Relaxed structures: Fm-3m YB12(110) on Fm-3m CoSi2(110)

1 cell of YB12(110) on 2 of CoSi2(110), with [1-10] along [001]; the film is strained by +0.2% and +0.2% in the plane and +0.0% along its normal. The learned potential PET-MAD placed the film on the substrate, for up to three pairs of terminations. DFT then relaxed up to 6 Å on each side of the interface, with the rest of the substrate held and the rest of the film rigid, and the same atoms of each slab alone.

The interface (48 B, 14 Co, 28 Si and 4 Y atoms), relaxed in r2SCAN+rVV10:
94
Lattice="0 5.3079 0 -7.5065 0 0 0 0 35.84" pbc="T T F"
Co -3.758 0.003 6.761
Co -0.004 0.003 6.761
Si -5.633 1.279 6.83
Si -1.879 1.279 6.83
Si -5.633 4.032 6.824
Si -1.88 4.032 6.824
Si -3.753 1.322 8.604
Si 0 1.322 8.604
Co -5.631 2.656 8.63
Co -1.877 2.656 8.63
Si -3.753 3.993 8.604
Si 0 3.993 8.604
Co -3.755 0.001 10.471
Co -0.002 0.001 10.471
Si -5.63 1.327 10.504
Si -1.877 1.327 10.504
Si -5.63 3.986 10.506
Si -1.877 3.986 10.506
Si -3.753 1.327 12.355
Si 0 1.327 12.355
Co -5.63 2.654 12.355
Co -1.877 2.654 12.355
Si -3.753 3.981 12.355
Si 0 3.981 12.355
Co -7.495 0.001 14.23
Co -3.765 0 14.23
Si -5.63 1.335 14.239
Si -1.877 1.3 14.215
Si -5.63 3.974 14.24
Si -1.876 4.008 14.216
Si -3.735 1.316 16.1
Si -0.017 1.316 16.099
Co -1.876 2.655 16.053
Si -3.736 3.992 16.099
Si -0.016 3.992 16.098
Co -5.63 2.654 16.16
Si -5.63 1.335 17.943
Si -1.876 1.351 17.91
Si -1.876 3.949 17.915
Si -5.63 3.972 17.951
Co -3.743 5.304 18.015
Co -0.01 5.304 18.014
B -6.786 0.889 19.727
B -4.475 0.889 19.727
B -1.877 2.612 19.697
B -6.815 4.449 19.729
B -4.447 4.449 19.729
B -3.232 1.796 20.514
B -0.522 1.795 20.513
B -3.192 3.554 20.49
B -0.562 3.553 20.491
B -5.63 5.305 20.691
B -1.877 0.894 21.273
B -1.877 4.483 21.283
Y -5.63 2.672 21.391
B -3.106 1.779 22.309
B -0.648 1.78 22.308
B -3.081 3.576 22.306
B -0.674 3.577 22.307
B -5.63 0.003 22.357
B -6.935 0.91 23.177
B -4.325 0.909 23.178
B -1.877 2.659 23.233
B -6.951 4.438 23.18
B -4.31 4.437 23.178
Y -1.877 0.025 24.048
B -5.63 1.805 23.992
B -5.631 3.549 23.987
B -1.877 2.671 24.946
B -6.886 0.911 24.967
B -4.375 0.912 24.969
B -6.891 4.435 24.966
B -4.37 4.436 24.964
B -3.18 1.79 25.814
B -0.574 1.789 25.812
B -3.175 3.563 25.812
B -0.578 3.562 25.814
B -5.631 0.01 25.87
B -1.877 0.885 26.606
Y -5.63 2.671 26.596
B -1.878 4.475 26.609
B -5.628 0.001 27.618
B -3.08 1.767 27.624
B -0.672 1.768 27.62
B -3.066 3.591 27.629
B -0.689 3.593 27.63
B -6.975 0.881 28.49
B -4.282 0.878 28.497
B -1.877 2.666 28.469
B -6.987 4.48 28.494
B -4.273 4.478 28.498
B -5.628 1.773 28.988
B -5.633 3.596 28.978
Y -1.881 0.032 29.171

The strained slab of Fm-3m YB12(110) alone (48 B and 4 Y atoms), relaxed in r2SCAN+rVV10:
52
Lattice="0 5.3079 0 -7.5065 0 0 0 0 23.04" pbc="T T F"
B -6.514 0.878 6.794
B -4.747 0.879 6.795
B -7.066 4.64 6.924
B -4.195 4.641 6.925
B -1.877 2.271 7.062
B -3.045 3.555 7.425
B -0.709 3.555 7.426
B -3.379 1.729 7.515
B -0.375 1.729 7.513
B -5.63 5.017 7.769
B -1.877 0.919 8.184
B -1.877 4.516 8.313
Y -5.631 2.657 8.456
B -3.186 1.783 9.322
B -0.568 1.784 9.321
B -3.007 3.591 9.356
B -0.748 3.592 9.357
B -5.631 5.081 9.466
B -6.883 0.886 10.213
B -4.378 0.885 10.214
B -1.877 2.54 10.236
B -7.027 4.423 10.257
B -4.235 4.421 10.255
B -5.63 1.806 11.043
B -5.631 3.576 10.981
Y -1.878 0.025 11.107
B -6.886 0.89 12.021
B -4.375 0.892 12.023
B -1.877 2.65 11.999
B -6.891 4.415 12.02
B -4.37 4.415 12.017
B -3.18 1.769 12.867
B -0.574 1.768 12.865
B -3.175 3.542 12.865
B -0.579 3.541 12.867
B -5.631 5.297 12.923
Y -5.63 2.65 13.65
B -1.877 0.864 13.659
B -1.879 4.454 13.662
B -3.081 1.746 14.677
B -0.673 1.748 14.674
B -3.067 3.57 14.682
B -0.69 3.572 14.683
B -5.628 5.288 14.671
B -6.975 0.86 15.543
B -1.877 2.645 15.522
B -6.987 4.459 15.548
B -4.283 0.857 15.551
B -4.273 4.457 15.551
B -5.629 1.752 16.042
B -5.633 3.575 16.031
Y -1.881 0.011 16.224

The interface (48 B, 14 Co, 28 Si and 4 Y atoms), relaxed in r2SCAN+rVV10:
94
Lattice="0 5.3079 0 -7.5065 0 0 0 0 35.84" pbc="T T F"
Co -3.758 0.003 6.918
Co -0.004 0.003 6.918
Si -5.633 1.279 6.987
Si -1.879 1.279 6.987
Si -5.633 4.032 6.981
Si -1.88 4.032 6.981
Si -3.753 1.322 8.761
Si 0 1.322 8.761
Co -5.631 2.656 8.787
Co -1.877 2.656 8.787
Si -3.753 3.993 8.761
Si 0 3.993 8.761
Co -3.755 0.001 10.628
Co -0.002 0.001 10.628
Si -5.63 1.327 10.661
Si -1.877 1.327 10.661
Si -5.63 3.986 10.662
Si -1.877 3.986 10.662
Si -3.753 1.327 12.512
Si 0 1.327 12.512
Co -5.63 2.654 12.512
Co -1.877 2.654 12.512
Si -3.753 3.981 12.512
Si 0 3.981 12.512
Co -3.753 0 14.427
Co 0 0.001 14.364
Si -5.671 1.331 14.387
Si -1.835 1.331 14.387
Si -5.672 3.978 14.386
Si -1.834 3.978 14.386
Si -3.753 1.484 16.082
Si -3.753 3.824 16.08
Si 0.001 1.272 16.267
Si 0.001 4.038 16.268
Co -5.688 2.656 16.364
Co -1.817 2.656 16.364
Co -3.752 5.307 17.614
Si -5.497 1.236 18.132
Si -2.007 1.236 18.132
Si -5.499 4.072 18.133
Si -2.006 4.073 18.133
Co -7.505 0.001 18.225
B -3.752 0.866 19.484
Y -7.505 2.652 19.537
B -3.752 4.441 19.481
B -5.121 1.776 20.219
B -2.383 1.776 20.218
B -5.121 3.529 20.219
B -2.383 3.529 20.22
B -7.505 0.003 20.26
B -3.752 2.651 21.026
B -6.259 0.896 21.164
B -1.245 0.896 21.163
B -6.267 4.406 21.158
B -1.237 4.407 21.159
Y -3.752 5.3 21.923
B -7.505 1.782 22.072
B -7.505 3.513 22.073
B -3.752 2.662 22.802
B -6.223 0.891 22.933
B -1.281 0.89 22.933
B -6.237 4.415 22.932
B -1.266 4.414 22.933
B -2.513 1.749 23.749
B -5.007 3.554 23.733
B -2.496 3.552 23.734
B -7.505 0.019 23.834
B -4.993 1.751 23.751
B -3.753 0.838 24.667
Y 0.001 2.629 24.668
B -3.75 4.421 24.669
B -5.086 3.53 25.52
B -2.418 3.53 25.521
B -7.506 0.046 25.559
B -4.994 1.741 25.558
B -2.509 1.741 25.554
B -3.753 2.774 26.334
B -6.167 0.84 26.43
B -1.334 0.841 26.428
B -6.285 4.366 26.421
B -1.217 4.364 26.422
Y -3.751 5.287 27.236
B -7.503 3.392 27.315
B 0 1.663 27.454
B -3.753 2.895 28.061
B -1.479 0.882 28.247
B -6.022 0.889 28.254
B -6.471 4.338 28.353
B -1.035 4.338 28.354
B -7.502 0.411 28.792
B -5.292 3.24 28.777
B -2.218 3.246 28.788
B -4.626 1.716 28.96
B -2.871 1.716 28.961

The strained slab of Fm-3m YB12(110) alone (48 B and 4 Y atoms), relaxed in r2SCAN+rVV10:
52
Lattice="0 5.3079 0 -7.5065 0 0 0 0 23.04" pbc="T T F"
Y -0.001 2.546 6.67
B -3.79 0.577 6.893
B -3.738 4.246 6.981
B -5.164 3.403 7.432
B -2.34 3.39 7.418
B -7.506 0.226 7.501
B -4.876 1.728 7.521
B -2.634 1.718 7.555
B -6.456 4.327 8.239
B -1.047 4.321 8.235
B -6.14 0.817 8.396
B -1.366 0.81 8.405
B -3.75 2.894 8.36
B -7.506 1.692 9.212
B -7.504 3.414 9.298
Y -3.752 5.302 9.387
B -3.752 2.76 10.108
B -6.262 4.402 10.121
B -1.242 4.403 10.116
B -6.194 0.882 10.163
B -1.306 0.881 10.172
B -4.983 1.777 11.008
B -2.52 1.777 11.009
B -5.052 3.569 11.002
B -2.451 3.57 10.999
B -7.503 0.055 11.061
B -3.753 0.845 11.927
Y -7.505 2.636 11.928
B -3.749 4.428 11.929
B -7.505 0.053 12.819
B -4.994 1.748 12.818
B -2.509 1.748 12.814
B -5.085 3.537 12.78
B -2.418 3.538 12.781
B -3.752 2.781 13.594
B -6.167 0.847 13.69
B -1.333 0.848 13.688
B -6.285 4.373 13.681
B -1.216 4.371 13.682
Y -3.75 5.294 14.496
B -7.503 3.399 14.575
B -7.506 1.67 14.714
B -3.752 2.902 15.321
B -6.021 0.896 15.514
B -1.478 0.889 15.507
B -6.471 4.345 15.613
B -1.034 4.345 15.614
B -5.291 3.247 16.037
B -2.217 3.253 16.048
B -7.502 0.418 16.052
B -4.625 1.723 16.22
B -2.87 1.723 16.221

The interface (48 B, 14 Co, 28 Si and 4 Y atoms), relaxed in r2SCAN+rVV10:
94
Lattice="0 5.3079 0 -7.5065 0 0 0 0 38.4" pbc="T T F"
Co -3.758 0.003 7.697
Co -0.004 0.003 7.697
Si -5.633 1.279 7.766
Si -1.879 1.279 7.766
Si -5.633 4.032 7.761
Si -1.88 4.032 7.761
Si -3.753 1.322 9.54
Si 0 1.322 9.54
Si -3.753 3.993 9.54
Si 0 3.993 9.54
Co -5.631 2.656 9.566
Co -1.877 2.656 9.566
Co -3.755 0.001 11.407
Co -0.002 0.001 11.407
Si -5.63 1.327 11.44
Si -1.877 1.327 11.44
Si -5.63 3.986 11.442
Si -1.877 3.986 11.442
Si -3.753 1.327 13.291
Si 0 1.327 13.291
Co -5.63 2.654 13.291
Co -1.877 2.654 13.291
Si -3.753 3.981 13.291
Si 0 3.981 13.291
Co -7.503 0.001 15.203
Co -3.743 0.001 15.185
Si -5.65 1.339 15.157
Si -1.845 1.343 15.164
Si -5.65 3.971 15.156
Si -1.845 3.966 15.163
Si -3.754 1.369 16.894
Si -3.755 3.941 16.892
Si -7.493 1.359 17.064
Co -5.549 2.655 17.099
Co -1.942 2.656 17.144
Si -7.493 3.951 17.065
Co -0.043 0.001 18.893
Si -2.047 1.269 18.888
Si -2.054 4.05 18.882
Si -5.283 1.339 19
Si -5.281 3.97 19
B -7.204 1.789 19.843
B -7.202 3.518 19.835
Co -3.637 0.002 20.072
B -5.884 2.656 20.524
B -0.887 0.949 20.593
B -0.887 4.353 20.579
B -2.408 1.743 20.994
B -2.407 3.573 20.991
Y -6.111 0.005 21.44
B -3.534 0.883 22.108
B -3.535 4.431 22.113
B -6.033 2.659 22.241
B -1.185 0.934 22.287
B -1.168 4.405 22.271
B -7.417 1.795 23.102
B -4.738 1.763 23.054
B -7.403 3.546 23.085
B -4.735 3.554 23.071
B -2.353 0 23.163
B -6.079 0.886 23.884
Y -2.346 2.664 23.927
B -6.079 4.444 23.885
B -4.828 1.77 24.849
B -7.298 1.749 24.893
B -7.305 3.561 24.873
B -4.844 3.576 24.876
B -2.321 5.307 24.858
B -3.596 0.904 25.693
B -3.618 4.445 25.746
B -1.024 4.426 25.735
B -1.015 0.886 25.758
B -6.081 2.659 25.78
B -2.318 1.804 26.517
B -2.317 3.522 26.526
Y -6.076 0.005 26.596
B -3.515 0.878 27.457
B -6.058 2.639 27.52
B -3.494 4.375 27.531
B -1.13 4.431 27.532
B -1.154 0.956 27.566
B -4.722 1.752 28.26
B -7.453 1.859 28.411
B -4.711 3.471 28.392
B -7.413 3.554 28.373
B -2.321 0.013 28.462
B -6.111 0.991 28.996
B -6.128 4.482 29.054
Y -2.353 2.711 29.273
B -4.943 2.047 29.997
B -2.63 0.036 30.126
B -5.132 3.665 30.205
B -3.829 0.998 30.533
B -3.96 4.66 30.682

The strained slab of Fm-3m YB12(110) alone (48 B and 4 Y atoms), relaxed in r2SCAN+rVV10:
52
Lattice="0 5.3079 0 -7.5065 0 0 0 0 24" pbc="T T F"
B -7.202 1.739 6.691
B -1.062 2.567 7.142
B -0.873 0.689 7.154
B -6.909 3.15 7.291
B -0.845 4.31 7.285
Y -5.89 0.04 8.027
B -2.17 3.452 8.003
B -2.183 1.603 8.078
B -3.485 0.839 8.854
B -3.342 4.364 8.921
B -0.815 0.759 9.011
B -6.078 2.9 8.98
B -1.054 4.342 9.13
B -4.767 1.719 9.71
B -7.138 1.691 9.808
B -4.609 3.519 9.791
B -2.22 0.086 9.904
B -7.374 3.464 9.992
B -5.957 4.365 10.599
B -5.932 0.799 10.678
Y -2.241 2.605 10.693
B -2.194 0.033 11.611
B -7.187 1.749 11.606
B -4.717 1.747 11.57
B -4.71 3.537 11.614
B -7.183 3.549 11.688
B -3.476 0.899 12.448
B -0.895 0.882 12.512
B -5.962 2.655 12.535
B -3.498 4.441 12.501
B -0.904 4.422 12.489
B -2.198 1.8 13.271
B -2.197 3.517 13.28
Y -5.957 0 13.351
B -3.396 0.874 14.212
B -1.034 0.952 14.321
B -5.939 2.634 14.275
B -3.374 4.371 14.285
B -1.01 4.427 14.287
B -4.602 1.748 15.014
B -4.592 3.467 15.146
B -7.293 3.55 15.128
B -2.201 0.009 15.216
B -7.333 1.855 15.165
B -5.991 0.987 15.75
B -6.008 4.478 15.808
Y -2.233 2.707 16.027
B -4.823 2.042 16.751
B -2.51 0.032 16.88
B -5.012 3.661 16.96
B -3.71 0.993 17.288
B -3.84 4.656 17.437
